Relaxed surfaces of Ti8CoOs3 (P4/mmm)

Miller indices refer to the conventional cell with roughly a = 3.1 Å, c = 19.2 Å. A slab's termination, or an adsorbate's site, needn't be the most stable one. Unless it was free, the lattice is the bulk crystal's, which may come from another functional.

A (106) slab (10 Co, 30 Os and 80 Ti atoms), relaxed in r2SCAN:
120
Lattice="3.0787 0 0 0 53.2215 0 0 0 23.7582" pbc="T T F"
Ti 1.539 26.041 7.246
Ti 1.539 52.652 7.246
Ti 0 19.321 7.326
Ti 0 45.931 7.326
Ti 0 2.056 7.439
Ti 0 6.142 7.351
Ti 0 28.666 7.439
Ti 0 32.753 7.351
Ti 1.539 12.586 7.493
Ti 1.539 21.929 7.471
Ti 1.539 39.197 7.493
Ti 1.539 48.54 7.471
Os 1.539 4.173 7.592
Ti 1.539 8.702 7.594
Ti 0 15.2 7.6
Os 0 24.074 7.56
Os 1.539 30.783 7.592
Ti 1.539 35.313 7.594
Ti 0 41.811 7.6
Os 0 50.685 7.56
Os 1.539 17.364 7.652
Os 1.539 43.975 7.652
Co 0 10.675 7.865
Co 0 37.286 7.865
Os 1.539 1.919 9.549
Os 1.539 28.53 9.549
Ti 0 4.124 9.628
Os 0 21.839 9.595
Ti 1.539 24.032 9.58
Ti 0 26.374 9.591
Ti 0 30.735 9.628
Os 0 48.449 9.595
Ti 1.539 50.643 9.58
Ti 0 52.985 9.591
Ti 1.539 6.455 9.692
Co 0 8.535 9.675
Ti 1.539 10.664 9.745
Os 1.539 15.163 9.71
Ti 0 17.351 9.676
Ti 1.539 19.684 9.675
Ti 1.539 33.066 9.692
Co 0 35.146 9.675
Ti 1.539 37.275 9.745
Os 1.539 41.774 9.71
Ti 0 43.962 9.676
Ti 1.539 46.295 9.675
Ti 0 13.006 9.786
Ti 0 39.617 9.786
Ti 0 1.94 11.707
Ti 0 28.55 11.707
Ti 1.539 8.503 11.813
Ti 1.539 21.868 11.76
Os 1.539 26.388 11.776
Ti 1.539 35.114 11.813
Ti 1.539 48.479 11.76
Os 1.539 52.998 11.776
Ti 1.539 4.32 11.945
Co 0 6.411 11.879
Ti 0 15.201 11.866
Os 0 19.717 11.879
Ti 0 24.233 11.892
Ti 1.539 30.931 11.945
Co 0 33.022 11.879
Ti 0 41.812 11.866
Os 0 46.328 11.879
Ti 0 50.843 11.892
Os 1.539 13.046 11.982
Ti 1.539 17.566 11.998
Os 1.539 39.657 11.982
Ti 1.539 44.176 11.998
Ti 0 10.883 12.052
Ti 0 37.494 12.052
Ti 1.539 2.159 14.013
Os 1.539 24.27 14.048
Ti 0 26.428 13.972
Ti 1.539 28.769 14.013
Os 1.539 50.881 14.048
Ti 0 53.038 13.972
Co 0 4.288 14.083
Ti 1.539 6.367 14.067
Ti 0 8.699 14.131
Ti 1.539 19.749 14.084
Ti 0 22.082 14.082
Co 0 30.899 14.083
Ti 1.539 32.978 14.067
Ti 0 35.309 14.131
Ti 1.539 46.36 14.084
Ti 0 48.693 14.082
Os 1.539 10.904 14.209
Ti 0 13.06 14.167
Ti 1.539 15.402 14.178
Os 0 17.595 14.163
Os 1.539 37.515 14.209
Ti 0 39.67 14.167
Ti 1.539 42.012 14.178
Os 0 44.206 14.163
Co 0 2.148 15.893
Co 0 28.759 15.893
Os 1.539 22.069 16.106
Os 1.539 48.68 16.106
Ti 1.539 4.121 16.164
Os 1.539 8.65 16.166
Os 0 15.36 16.199
Ti 0 24.233 16.158
Ti 1.539 30.732 16.164
Os 1.539 35.261 16.166
Os 0 41.97 16.199
Ti 0 50.844 16.158
Ti 1.539 0.237 16.265
Ti 0 10.767 16.319
Ti 1.539 17.504 16.287
Ti 1.539 26.848 16.265
Ti 0 37.378 16.319
Ti 1.539 44.115 16.287
Ti 0 6.681 16.407
Ti 0 20.113 16.432
Ti 0 33.292 16.407
Ti 0 46.724 16.432
Ti 1.539 13.392 16.512
Ti 1.539 40.003 16.512

A (110) slab (10 Co, 30 Os and 80 Ti atoms), relaxed in r2SCAN:
120
Lattice="4.354 0 0 0 38.3095 0 0 0 23.408" pbc="T T F"
Ti 0 6.187 7.347
Ti 2.177 8.17 7.346
Ti 2.177 10.985 7.346
Ti 0 12.968 7.347
Ti 0 25.342 7.347
Ti 2.177 27.324 7.346
Ti 2.177 30.14 7.346
Ti 0 32.123 7.347
Ti 0 3.366 7.421
Os 0 9.577 7.446
Ti 0 15.789 7.421
Ti 0 22.52 7.421
Os 0 28.732 7.446
Ti 0 34.944 7.421
Ti 2.177 1.393 7.489
Os 2.177 4.784 7.469
Os 2.177 14.37 7.469
Ti 2.177 17.762 7.489
Ti 2.177 20.547 7.489
Os 2.177 23.939 7.469
Os 2.177 33.525 7.469
Ti 2.177 36.917 7.489
Co 0 0 7.597
Co 0 19.155 7.597
Co 2.177 0 9.529
Ti 2.177 3.252 9.545
Os 0 4.798 9.53
Ti 2.177 6.316 9.518
Ti 0 8.057 9.517
Os 2.177 9.577 9.514
Ti 0 11.098 9.517
Ti 2.177 12.839 9.518
Os 0 14.357 9.53
Ti 2.177 15.902 9.545
Co 2.177 19.155 9.529
Ti 2.177 22.407 9.545
Os 0 23.952 9.53
Ti 2.177 25.47 9.518
Ti 0 27.211 9.517
Os 2.177 28.732 9.514
Ti 0 30.253 9.517
Ti 2.177 31.994 9.518
Os 0 33.512 9.53
Ti 2.177 35.057 9.545
Ti 0 1.495 9.559
Ti 0 17.66 9.559
Ti 0 20.65 9.559
Ti 0 36.815 9.559
Co 0 0 11.704
Ti 2.177 1.47 11.704
Ti 0 3.259 11.704
Os 2.177 4.799 11.704
Ti 0 6.309 11.704
Ti 2.177 8.063 11.704
Os 0 9.577 11.704
Ti 2.177 11.091 11.704
Ti 0 12.846 11.704
Os 2.177 14.356 11.704
Ti 0 15.895 11.704
Ti 2.177 17.684 11.704
Co 0 19.155 11.704
Ti 2.177 20.625 11.704
Ti 0 22.414 11.704
Os 2.177 23.954 11.704
Ti 0 25.464 11.704
Ti 2.177 27.218 11.704
Os 0 28.732 11.704
Ti 2.177 30.246 11.704
Ti 0 32 11.704
Os 2.177 33.511 11.704
Ti 0 35.05 11.704
Ti 2.177 36.839 11.704
Ti 0 1.495 13.849
Ti 0 17.66 13.849
Ti 0 20.65 13.849
Ti 0 36.815 13.849
Co 2.177 0 13.879
Ti 2.177 3.252 13.863
Os 0 4.798 13.878
Ti 2.177 6.316 13.89
Ti 0 8.057 13.891
Os 2.177 9.577 13.894
Ti 0 11.098 13.891
Ti 2.177 12.839 13.89
Os 0 14.357 13.878
Ti 2.177 15.902 13.863
Co 2.177 19.155 13.879
Ti 2.177 22.407 13.863
Os 0 23.952 13.878
Ti 2.177 25.47 13.89
Ti 0 27.211 13.891
Os 2.177 28.732 13.894
Ti 0 30.253 13.891
Ti 2.177 31.994 13.89
Os 0 33.512 13.878
Ti 2.177 35.057 13.863
Co 0 0 15.811
Co 0 19.155 15.811
Ti 2.177 1.393 15.919
Os 2.177 4.784 15.939
Os 2.177 14.37 15.939
Ti 2.177 17.762 15.919
Ti 2.177 20.547 15.919
Os 2.177 23.939 15.939
Os 2.177 33.525 15.939
Ti 2.177 36.917 15.919
Ti 0 3.366 15.987
Os 0 9.577 15.962
Ti 0 15.789 15.987
Ti 0 22.52 15.987
Os 0 28.732 15.962
Ti 0 34.944 15.987
Ti 0 6.187 16.06
Ti 2.177 8.17 16.062
Ti 2.177 10.985 16.062
Ti 0 12.968 16.06
Ti 0 25.342 16.06
Ti 2.177 27.324 16.062
Ti 2.177 30.14 16.062
Ti 0 32.123 16.06

A (001) slab (2 Co, 6 Os and 16 Ti atoms, net moment 0.2 μB), relaxed in r2SCAN with the first 18 atoms held:
24
Lattice="3.0787 0 0 0 3.0787 0 0 0 51.2219" pbc="T T F"
Ti 0 0 12.051
Os 1.539 1.539 13.572
Ti 0 0 15.073
Ti 1.539 1.539 16.878
Os 0 0 18.384
Ti 1.539 1.539 19.89
Ti 0 0 21.695
Os 1.539 1.539 23.196
Ti 0 0 24.717
Ti 1.539 1.539 26.505
Co 0 0 27.961
Ti 1.539 1.539 29.418
Ti 0 0 31.206
Os 1.539 1.539 32.726
Ti 0 0 34.228
Ti 1.539 1.539 36.033
Os 0 0 37.539
Ti 1.539 1.539 39.045
Ti 1.539 1.539 7.415
Co 0 0 8.731
Ti 1.539 1.539 10.262
Ti 0 0 40.816
Os 1.539 1.539 42.417
Ti 0 0 43.807

A (102) slab (8 Co, 24 Os and 64 Ti atoms), relaxed in r2SCAN:
96
Lattice="3.0787 0 0 0 40.2402 0 0 0 25.5325" pbc="T T F"
Ti 0 7.772 7.406
Ti 1.539 12.805 7.392
Ti 0 27.892 7.406
Ti 1.539 32.925 7.392
Ti 0 17.874 7.468
Ti 0 37.994 7.468
Ti 1.539 2.482 7.553
Ti 1.539 22.602 7.553
Os 1.539 6.148 8.399
Os 0 11.185 8.386
Os 1.539 16.22 8.41
Os 1.539 26.268 8.399
Os 0 31.305 8.386
Os 1.539 36.34 8.41
Co 0 1.028 8.588
Co 0 21.148 8.588
Ti 1.539 9.123 9.345
Ti 0 14.171 9.332
Ti 1.539 29.243 9.345
Ti 0 34.291 9.332
Ti 0 4.064 9.354
Ti 1.539 19.184 9.405
Ti 0 24.184 9.354
Ti 1.539 39.304 9.405
Ti 1.539 1.878 10.341
Ti 0 6.959 10.278
Ti 1.539 12.003 10.271
Ti 0 17.046 10.313
Ti 1.539 21.999 10.341
Ti 0 27.079 10.278
Ti 1.539 32.123 10.271
Ti 0 37.166 10.313
Os 1.539 5.016 11.297
Os 0 10.062 11.293
Os 1.539 15.09 11.29
Co 0 20.101 11.316
Os 1.539 25.136 11.297
Os 0 30.182 11.293
Os 1.539 35.21 11.29
Co 0 40.221 11.316
Ti 0 3.11 12.331
Ti 1.539 8.16 12.317
Ti 0 13.199 12.316
Ti 1.539 18.259 12.335
Ti 0 23.23 12.331
Ti 1.539 28.28 12.317
Ti 0 33.319 12.316
Ti 1.539 38.379 12.335
Ti 1.539 0.919 13.197
Ti 0 5.979 13.216
Ti 1.539 11.018 13.215
Ti 0 16.068 13.202
Ti 1.539 21.039 13.197
Ti 0 26.099 13.216
Ti 1.539 31.138 13.215
Ti 0 36.188 13.202
Os 1.539 4.088 14.242
Os 0 9.116 14.239
Os 1.539 14.162 14.236
Co 0 19.197 14.216
Os 1.539 24.208 14.242
Os 0 29.236 14.239
Os 1.539 34.282 14.236
Co 0 39.317 14.216
Ti 0 2.132 15.219
Ti 1.539 17.299 15.192
Ti 0 22.252 15.219
Ti 1.539 37.42 15.192
Ti 1.539 7.175 15.261
Ti 0 12.219 15.254
Ti 1.539 27.295 15.261
Ti 0 32.339 15.254
Ti 1.539 20.114 16.128
Ti 1.539 40.234 16.128
Ti 0 5.007 16.2
Ti 1.539 10.055 16.187
Ti 0 15.114 16.178
Ti 0 25.127 16.2
Ti 1.539 30.175 16.187
Ti 0 35.234 16.178
Co 0 18.15 16.945
Co 0 38.27 16.945
Os 1.539 2.958 17.123
Os 0 7.993 17.147
Os 1.539 13.03 17.134
Os 1.539 23.078 17.123
Os 0 28.113 17.147
Os 1.539 33.15 17.134
Ti 1.539 16.696 17.979
Ti 1.539 36.816 17.979
Ti 0 1.304 18.064
Ti 1.539 6.373 18.141
Ti 0 11.406 18.127
Ti 0 21.424 18.064
Ti 1.539 26.493 18.141
Ti 0 31.526 18.127

A (105) slab (10 Co, 30 Os and 80 Ti atoms), relaxed in r2SCAN with the first 44 atoms held:
120
Lattice="3.0787 0 0 0 49.1475 0 0 0 26.6295" pbc="T T F"
Co 0 14.931 11.206
Co 0 39.504 11.206
Ti 1.539 12.831 11.494
Ti 1.539 37.405 11.494
Ti 0 10.473 11.574
Ti 0 35.047 11.574
Os 1.539 8.324 11.821
Os 1.539 32.897 11.821
Ti 1.539 3.818 12.15
Ti 0 6.189 12.08
Ti 1.539 28.392 12.15
Ti 0 30.762 12.08
Os 0 1.68 12.406
Os 0 26.253 12.406
Ti 0 21.744 12.732
Ti 1.539 24.115 12.662
Ti 0 46.318 12.732
Ti 1.539 48.689 12.662
Os 1.539 19.609 12.991
Os 1.539 44.183 12.991
Ti 0 17.46 13.238
Ti 0 42.033 13.238
Ti 1.539 15.102 13.318
Ti 1.539 39.676 13.318
Co 0 13.002 13.606
Co 0 37.576 13.606
Ti 1.539 10.902 13.893
Ti 1.539 35.476 13.893
Ti 0 8.545 13.973
Ti 0 33.118 13.973
Os 1.539 6.395 14.221
Os 1.539 30.969 14.221
Ti 1.539 1.889 14.549
Ti 0 4.26 14.48
Ti 1.539 26.463 14.549
Ti 0 28.834 14.48
Os 0 24.325 14.806
Os 0 48.898 14.806
Ti 0 19.816 15.132
Ti 1.539 22.186 15.062
Ti 0 44.389 15.132
Ti 1.539 46.76 15.062
Os 1.539 17.681 15.391
Os 1.539 42.254 15.391
Ti 1.539 7.697 7.383
Ti 1.539 32.27 7.383
Os 0 5.813 7.776
Os 0 30.387 7.776
Ti 0 0.944 7.89
Ti 1.539 3.577 7.865
Ti 0 25.517 7.89
Ti 1.539 28.151 7.865
Os 1.539 23.583 8.359
Os 1.539 48.157 8.359
Ti 0 21.41 8.479
Ti 0 45.984 8.479
Ti 1.539 18.768 8.579
Ti 1.539 43.342 8.579
Ti 1.539 14.832 9.13
Co 0 16.863 9.121
Ti 1.539 39.406 9.13
Co 0 41.436 9.121
Ti 0 12.239 9.162
Ti 0 36.813 9.162
Os 1.539 10.315 9.501
Os 1.539 34.889 9.501
Ti 0 8.176 9.668
Ti 0 32.75 9.668
Ti 1.539 5.836 9.799
Ti 1.539 30.41 9.799
Os 0 3.644 9.97
Os 0 28.218 9.97
Ti 1.539 1.497 10.194
Ti 1.539 26.071 10.194
Ti 0 23.728 10.369
Ti 0 48.302 10.369
Os 1.539 21.544 10.578
Os 1.539 46.117 10.578
Ti 0 19.394 10.809
Ti 0 43.967 10.809
Ti 1.539 17.048 10.988
Ti 1.539 41.621 10.988
Ti 0 15.492 15.58
Ti 0 40.065 15.58
Ti 1.539 13.163 15.777
Ti 1.539 37.737 15.777
Co 0 11.089 16.034
Co 0 35.663 16.034
Ti 1.539 8.96 16.228
Ti 1.539 33.534 16.228
Ti 0 6.604 16.413
Ti 0 31.177 16.413
Os 1.539 4.448 16.652
Os 1.539 29.022 16.652
Ti 0 2.247 16.844
Ti 0 26.821 16.844
Ti 1.539 24.473 16.97
Ti 1.539 49.047 16.97
Os 0 22.311 17.122
Os 0 46.885 17.122
Ti 0 17.777 17.512
Ti 1.539 20.391 17.48
Ti 0 42.351 17.512
Ti 1.539 44.965 17.48
Os 1.539 15.645 17.604
Os 1.539 40.219 17.604
Co 0 9.129 18.089
Ti 1.539 11.153 18.114
Ti 0 13.721 18.069
Co 0 33.702 18.089
Ti 1.539 35.727 18.114
Ti 0 38.295 18.069
Ti 1.539 7.23 18.638
Ti 1.539 31.803 18.638
Ti 0 4.585 18.723
Ti 0 29.158 18.723
Os 1.539 2.289 18.851
Os 1.539 26.863 18.851
Ti 0 0.413 19.26
Ti 0 24.987 19.26

A (111) slab (10 Co, 30 Os and 80 Ti atoms), relaxed in r2SCAN:
120
Lattice="4.354 0 0 0 38.5561 0 0 0 25.5153" pbc="T T F"
Co 0 19.282 7.602
Ti 2.177 20.461 7.65
Ti 0 22.392 7.755
Ti 2.177 3.002 7.927
Ti 0 0.764 8.013
Os 2.177 23.808 7.987
Ti 0 25.211 8.026
Os 0 4.453 8.103
Ti 2.177 5.822 8.104
Ti 0 7.777 8.288
Ti 2.177 27.181 8.264
Os 2.177 9.164 8.521
Ti 0 10.584 8.545
Os 0 28.563 8.532
Ti 2.177 29.981 8.595
Ti 2.177 12.583 8.732
Ti 0 31.984 8.839
Os 0 13.964 8.976
Ti 2.177 15.413 9.048
Os 2.177 33.375 9.118
Ti 0 34.809 9.248
Ti 0 17.397 9.364
Co 2.177 18.816 9.481
Ti 2.177 36.764 9.525
Ti 0 20.294 9.687
Ti 2.177 0.978 9.854
Ti 2.177 22.037 9.876
Co 0 38.073 9.865
Ti 0 2.666 10.002
Os 0 23.577 10.036
Os 2.177 4.214 10.153
Ti 2.177 25.076 10.203
Ti 0 5.725 10.291
Ti 0 26.812 10.411
Ti 2.177 7.468 10.454
Os 0 8.983 10.578
Os 2.177 28.323 10.582
Ti 2.177 10.501 10.715
Ti 0 29.837 10.756
Ti 0 12.249 10.874
Os 2.177 13.757 11.025
Ti 2.177 31.579 10.958
Ti 0 15.295 11.173
Os 0 33.085 11.158
Ti 2.177 17.045 11.36
Ti 2.177 34.623 11.358
Co 0 18.521 11.567
Ti 0 36.336 11.609
Ti 2.177 19.998 11.786
Co 2.177 37.795 11.797
Ti 0 0.727 12.038
Ti 0 21.791 12.013
Ti 2.177 2.486 12.182
Os 2.177 23.315 12.201
Os 0 4.012 12.323
Ti 0 24.808 12.378
Ti 2.177 5.518 12.466
Ti 0 7.268 12.627
Ti 2.177 26.552 12.586
Os 2.177 8.779 12.759
Os 0 28.057 12.758
Ti 0 10.29 12.891
Ti 2.177 29.562 12.93
Ti 2.177 12.04 13.052
Ti 0 31.305 13.137
Os 0 13.546 13.194
Ti 2.177 15.072 13.335
Os 2.177 32.798 13.314
Ti 0 16.831 13.479
Ti 0 34.322 13.503
Co 2.177 18.319 13.72
Ti 2.177 36.116 13.73
Ti 0 19.777 13.908
Co 0 37.593 13.95
Ti 2.177 0.513 14.157
Ti 2.177 21.491 14.158
Ti 0 2.263 14.344
Os 0 23.029 14.357
Os 2.177 3.801 14.492
Ti 0 5.309 14.644
Ti 2.177 24.534 14.558
Ti 2.177 7.057 14.803
Ti 0 26.276 14.759
Os 0 8.575 14.94
Os 2.177 27.791 14.934
Ti 2.177 10.09 15.065
Ti 0 29.301 15.105
Ti 0 11.833 15.227
Ti 2.177 31.038 15.313
Os 2.177 13.344 15.365
Ti 0 14.893 15.515
Os 0 32.536 15.48
Ti 2.177 34.077 15.64
Ti 2.177 16.58 15.664
Co 0 18.041 15.652
Ti 0 35.82 15.829
Ti 2.177 19.35 15.991
Co 2.177 37.298 16.036
Ti 0 0.16 16.152
Ti 0 21.305 16.267
Os 2.177 22.739 16.398
Ti 2.177 2.144 16.469
Os 0 3.593 16.542
Ti 0 24.13 16.677
Ti 2.177 4.974 16.785
Ti 2.177 26.133 16.921
Ti 0 6.974 16.973
Os 2.177 8.394 16.997
Os 0 27.55 16.984
Ti 0 9.781 17.229
Ti 2.177 28.933 17.251
Ti 2.177 11.737 17.414
Os 0 13.105 17.415
Ti 0 16.794 17.504
Ti 0 30.903 17.49
Os 2.177 32.306 17.529
Ti 2.177 14.557 17.591
Ti 0 33.721 17.761
Ti 2.177 35.653 17.866
Co 0 36.831 17.914

A (107) slab (10 Co, 30 Os and 80 Ti atoms), relaxed in r2SCAN with the first 46 atoms held:
120
Lattice="3.0787 0 0 0 57.6664 0 0 0 24.6004" pbc="T T F"
Ti 1.539 15.209 10.455
Co 0 17.327 10.521
Ti 1.539 44.042 10.455
Co 0 46.161 10.521
Ti 1.539 19.446 10.587
Ti 1.539 48.279 10.587
Ti 0 21.784 10.901
Ti 0 50.617 10.901
Os 1.539 23.945 11.015
Os 1.539 52.778 11.015
Ti 0 26.093 11.115
Ti 0 54.926 11.115
Ti 1.539 28.442 11.441
Ti 1.539 57.275 11.441
Os 0 1.76 11.544
Os 0 30.593 11.544
Ti 1.539 3.911 11.647
Ti 1.539 32.745 11.647
Ti 0 6.261 11.973
Ti 0 35.094 11.973
Os 1.539 8.409 12.073
Os 1.539 37.242 12.073
Ti 0 10.57 12.187
Ti 0 39.403 12.187
Ti 1.539 12.908 12.5
Ti 1.539 41.741 12.5
Co 0 15.026 12.566
Ti 1.539 17.144 12.632
Co 0 43.859 12.566
Ti 1.539 45.978 12.632
Ti 0 19.483 12.946
Ti 0 48.316 12.946
Os 1.539 21.644 13.06
Os 1.539 50.477 13.06
Ti 0 23.792 13.16
Ti 0 52.625 13.16
Ti 1.539 26.141 13.486
Ti 1.539 54.974 13.486
Os 0 28.292 13.589
Os 0 57.125 13.589
Ti 1.539 1.61 13.692
Ti 1.539 30.443 13.692
Ti 0 3.96 14.018
Ti 0 32.793 14.018
Os 1.539 6.108 14.118
Os 1.539 34.941 14.118
Ti 1.539 4.418 7.417
Ti 1.539 33.251 7.417
Ti 1.539 8.429 7.504
Ti 1.539 37.262 7.504
Os 0 6.432 7.636
Os 0 35.266 7.636
Ti 0 10.983 7.903
Ti 0 39.817 7.903
Ti 0 15.063 8.081
Ti 0 43.896 8.081
Os 1.539 13.092 8.189
Os 1.539 41.926 8.189
Ti 1.539 17.568 8.436
Ti 1.539 46.401 8.436
Ti 1.539 21.567 8.567
Ti 1.539 50.401 8.567
Co 0 19.588 8.737
Co 0 48.422 8.737
Ti 0 24.143 8.892
Ti 0 52.976 8.892
Ti 0 28.278 9.029
Ti 0 57.111 9.029
Os 1.539 26.28 9.126
Os 1.539 55.113 9.126
Ti 1.539 1.917 9.405
Ti 1.539 30.75 9.405
Os 0 4.067 9.493
Os 0 32.901 9.493
Ti 1.539 6.264 9.679
Ti 1.539 35.098 9.679
Ti 0 8.576 9.891
Ti 0 37.41 9.891
Os 1.539 10.712 10.011
Os 1.539 39.545 10.011
Ti 0 12.896 10.213
Ti 0 41.729 10.213
Ti 0 8.269 14.258
Ti 0 37.102 14.258
Ti 1.539 10.613 14.474
Ti 1.539 39.446 14.474
Co 0 12.745 14.648
Co 0 41.578 14.648
Ti 1.539 14.821 14.729
Ti 1.539 43.654 14.729
Ti 0 17.14 14.912
Ti 0 45.973 14.912
Os 1.539 19.342 15.108
Os 1.539 48.175 15.108
Ti 0 21.483 15.2
Ti 0 50.317 15.2
Os 0 25.934 15.471
Os 0 54.767 15.471
Ti 1.539 23.939 15.569
Ti 1.539 52.772 15.569
Ti 1.539 28.061 15.721
Ti 1.539 56.894 15.721
Os 1.539 3.759 16.014
Os 1.539 32.592 16.014
Ti 0 1.768 16.099
Ti 0 30.601 16.099
Ti 0 5.905 16.244
Ti 0 34.738 16.244
Co 0 10.478 16.343
Co 0 39.311 16.343
Ti 1.539 8.524 16.569
Ti 1.539 37.357 16.569
Ti 1.539 12.459 16.707
Ti 1.539 41.292 16.707
Os 1.539 17.004 16.964
Os 1.539 45.837 16.964
Ti 0 15.01 17.091
Ti 0 43.843 17.091
Ti 0 19.001 17.182
Ti 0 47.834 17.182

A (107) slab (10 Co, 30 Os and 80 Ti atoms, net moment 2.4 μB), relaxed in r2SCAN with the first 48 atoms held:
120
Lattice="3.0787 0 0 0 57.6664 0 0 0 24.6129" pbc="T T F"
Ti 1.539 8.814 10.381
Ti 1.539 37.647 10.381
Os 0 10.965 10.484
Os 0 39.798 10.484
Ti 1.539 13.116 10.587
Ti 1.539 41.949 10.587
Ti 0 15.465 10.913
Ti 0 44.299 10.913
Os 1.539 17.614 11.013
Os 1.539 46.447 11.013
Ti 0 19.774 11.127
Ti 0 48.608 11.127
Ti 1.539 22.113 11.441
Ti 1.539 50.946 11.441
Co 0 24.231 11.507
Co 0 53.064 11.507
Ti 1.539 26.349 11.573
Ti 1.539 55.182 11.573
Ti 0 28.687 11.886
Ti 0 57.521 11.886
Os 1.539 2.015 12
Os 1.539 30.848 12
Ti 0 4.163 12.1
Ti 0 32.996 12.1
Ti 1.539 6.513 12.426
Ti 1.539 35.346 12.426
Os 0 8.664 12.529
Os 0 37.497 12.529
Ti 1.539 10.815 12.632
Ti 1.539 39.648 12.632
Ti 0 13.164 12.959
Ti 0 41.997 12.959
Os 1.539 15.312 13.058
Os 1.539 44.146 13.058
Ti 0 17.473 13.172
Ti 0 46.306 13.172
Ti 1.539 19.811 13.486
Ti 1.539 48.645 13.486
Co 0 21.93 13.552
Ti 1.539 24.048 13.618
Co 0 50.763 13.552
Ti 1.539 52.881 13.618
Ti 0 26.386 13.932
Ti 0 55.219 13.932
Os 1.539 28.547 14.046
Os 1.539 57.38 14.046
Ti 0 1.862 14.145
Ti 0 30.695 14.145
Ti 1.539 1.879 7.502
Ti 1.539 26.801 7.487
Ti 1.539 30.713 7.502
Ti 1.539 55.637 7.485
Co 0 28.713 7.703
Co 0 57.547 7.702
Ti 0 4.521 7.853
Ti 0 33.354 7.854
Ti 0 8.66 7.983
Ti 0 37.497 7.984
Os 1.539 6.684 8.101
Os 1.539 35.521 8.102
Ti 1.539 11.209 8.349
Ti 1.539 40.051 8.342
Ti 1.539 15.329 8.511
Ti 1.539 44.165 8.512
Os 0 13.343 8.592
Os 0 42.169 8.594
Ti 0 17.852 8.885
Ti 0 46.687 8.88
Ti 0 21.959 9.04
Ti 0 50.786 9.04
Os 1.539 19.968 9.132
Os 1.539 48.789 9.13
Ti 1.539 24.412 9.435
Ti 1.539 53.245 9.436
Co 0 26.495 9.467
Co 0 55.327 9.466
Ti 1.539 28.658 9.613
Ti 1.539 57.49 9.613
Ti 0 2.15 9.81
Ti 0 30.983 9.811
Os 1.539 4.306 9.943
Os 1.539 33.14 9.942
Ti 0 6.492 10.112
Ti 0 35.326 10.112
Ti 1.539 4.175 14.407
Ti 1.539 33.009 14.407
Os 0 6.357 14.595
Os 0 35.19 14.595
Ti 1.539 8.499 14.722
Ti 1.539 37.332 14.721
Ti 0 10.82 14.927
Ti 0 39.652 14.927
Os 1.539 13.027 15.112
Os 1.539 41.858 15.111
Ti 0 15.203 15.191
Ti 0 44.036 15.191
Co 0 19.701 15.33
Co 0 48.531 15.327
Ti 1.539 17.717 15.507
Ti 1.539 46.55 15.508
Ti 1.539 21.694 15.637
Ti 1.539 50.529 15.636
Os 1.539 26.192 15.937
Os 1.539 55.025 15.937
Ti 0 24.205 16.013
Ti 0 53.038 16.013
Ti 0 28.293 16.184
Ti 0 57.127 16.184
Os 0 3.951 16.42
Os 0 32.785 16.421
Ti 1.539 1.975 16.537
Ti 1.539 30.809 16.537
Ti 1.539 6.087 16.7
Ti 1.539 34.919 16.701
Os 1.539 10.655 16.966
Os 1.539 39.486 16.965
Ti 0 8.657 17.103
Ti 0 37.489 17.103
Ti 0 12.676 17.177
Ti 0 41.509 17.177
